Relaxed surfaces of Hf6NiSb2 (P-62m)

Miller indices refer to the conventional cell with roughly a = 7.7 Å, c = 3.6 Å. A slab's termination, or an adsorbate's site, needn't be the most stable one. Unless it was free, the lattice is the bulk crystal's, which may come from another functional.

A (10-10) slab with O added as an adsorbate (Hf24Ni4OSb8), relaxed in RPBE with the first 18 atoms held:
37
Lattice="7.3057 0 0 0 7.7757 0 0 0 27.0932" pbc="T T F"
Hf 0 6.133 6.538
Hf 3.653 6.133 6.538
Sb 1.826 3.79 6.617
Sb 5.479 3.79 6.617
Hf 1.826 0.866 7.301
Hf 5.479 0.866 7.301
Ni 0 0.083 8.9
Ni 3.653 0.083 8.9
Hf 0 3.157 8.938
Hf 3.653 3.157 8.938
Hf 1.826 5.901 8.95
Hf 5.479 5.901 8.95
Hf 1.826 0.981 10.533
Hf 5.479 0.981 10.533
Sb 1.826 3.923 11.196
Sb 5.479 3.923 11.196
Hf 0 6.27 11.609
Hf 3.653 6.27 11.609
Hf 0 2.37 12.986
Hf 3.653 2.367 12.962
Sb 1.824 0.033 13.397
Sb 5.482 0.033 13.397
Hf 1.755 4.87 14.067
Hf 5.551 4.87 14.067
Ni 3.653 3.945 15.503
Hf 1.911 2.035 15.634
Hf 5.394 2.035 15.633
Hf 3.653 7.043 15.638
Hf 0 7.056 15.678
Ni -0.001 4.001 15.826
Hf 2.021 4.814 17.342
Hf 5.285 4.814 17.343
Hf 7.304 2.325 17.895
Sb 1.809 7.73 17.966
Sb 5.497 7.728 17.967
Hf 3.654 2.259 18.168
O 3.653 4.257 18.591
